Relaxed crystal structures

Li2PtSb2 (I41/amd), relaxed in r2SCAN+rVV10:
{"group": "I4_1/amd", "origin": 2, "cell": {"a": 4.581, "c": 18.549}, "sites": [["Li", "8e", 0, 0.25, 0.0452], ["Pt", "4a", 0, 0.75, 0.125], ["Sb", "8e", 0, 0.25, 0.197]]}

K2PtO2 (Immm), relaxed in r2SCAN+rVV10:
{"group": "Immm", "cell": {"a": 5.253, "b": 3.195, "c": 10.034}, "sites": [["K", "4i", 0, 0, 0.3324], ["Pt", "2a", 0, 0, 0], ["O", "4j", 0.5, 0, 0.3711]]}

U2PtC2 (I4/mmm), relaxed in r2SCAN+rVV10:
{"group": "I4/mmm", "cell": {"a": 3.532, "c": 12.555}, "sites": [["Pt", "2a", 0, 0, 0], ["U", "4e", 0, 0, 0.3513], ["C", "4e", 0, 0, 0.1677]]}

U2PtC2 (I4/mmm), relaxed in PBEsol:
{"group": "I4/mmm", "cell": {"a": 3.482, "c": 12.375}, "sites": [["Pt", "2a", 0, 0, 0], ["U", "4e", 0, 0, 0.3519], ["C", "4e", 0, 0, 0.1686]]}

Mn2PtBe2 (I4/mmm), relaxed in r2SCAN+rVV10:
{"group": "I4/mmm", "cell": {"a": 2.824, "c": 14.74}, "sites": [["Pt", "2a", 0, 0, 0], ["Be", "4e", 0, 0, 0.4095], ["Mn", "4e", 0, 0, 0.191]]}

Mn2PtGa2 (R-3m), relaxed in r2SCAN+rVV10:
{"group": "R-3m", "cell": {"a": 4.304, "c": 13.517}, "sites": [["Pt", "3a", 0, 0, 0], ["Ga", "6c", 0, 0, 0.4019], ["Mn", "6c", 0, 0, 0.2011]]}

Mn2PtAl2 (C2/m), relaxed in r2SCAN+rVV10:
{"group": "C2/m", "cell": {"a": 14.167, "b": 3.513, "c": 2.86, "beta": 99.47}, "sites": [["Mn", "4i", 0.2042, 0, 0.1878], ["Pt", "2a", 0, 0, 0], ["Al", "4i", 0.3982, 0, 0.4094]]}

Mn2PtAl2 (Cmmm), relaxed in r2SCAN+rVV10:
{"group": "Cmmm", "cell": {"a": 19.573, "b": 3.897, "c": 3.729}, "sites": [["Mn", "2a", 0, 0, 0], ["Mn", "4g", 0.2017, 0, 0], ["Mn", "2c", 0.5, 0, 0.5], ["Pt", "4g", 0.3979, 0, 0], ["Al", "4h", 0.0994, 0, 0.5], ["Al", "4h", 0.3005, 0, 0.5]]}

Mn2PtGa2 (Cmmm), relaxed in r2SCAN+rVV10:
{"group": "Cmmm", "cell": {"a": 19.219, "b": 3.922, "c": 3.839}, "sites": [["Mn", "2a", 0, 0, 0], ["Mn", "4g", 0.1998, 0, 0], ["Mn", "2c", 0.5, 0, 0.5], ["Pt", "4g", 0.3988, 0, 0], ["Ga", "4h", 0.0977, 0, 0.5], ["Ga", "4h", 0.2999, 0, 0.5]]}

Mn2PtAl2 (C2/m), relaxed in r2SCAN+rVV10:
{"group": "C2/m", "cell": {"a": 13.728, "b": 3.809, "c": 5.469, "beta": 98.91}, "sites": [["Pt", "4i", 0.1088, 0, 0.0305], ["Al", "4i", 0.3008, 0, 0.1691], ["Al", "4i", 0.5056, 0, 0.246], ["Mn", "4i", 0.703, 0, 0.3539], ["Mn", "4i", 0.902, 0, 0.4635]]}

Mn2PtBe2 (Cmmm), relaxed in r2SCAN+rVV10:
{"group": "Cmmm", "cell": {"a": 19.19, "b": 3.779, "c": 3.25}, "sites": [["Mn", "2a", 0, 0, 0], ["Mn", "4g", 0.2047, 0, 0], ["Mn", "2c", 0.5, 0, 0.5], ["Pt", "4g", 0.3937, 0, 0], ["Be", "4h", 0.1046, 0, 0.5], ["Be", "4h", 0.3036, 0, 0.5]]}
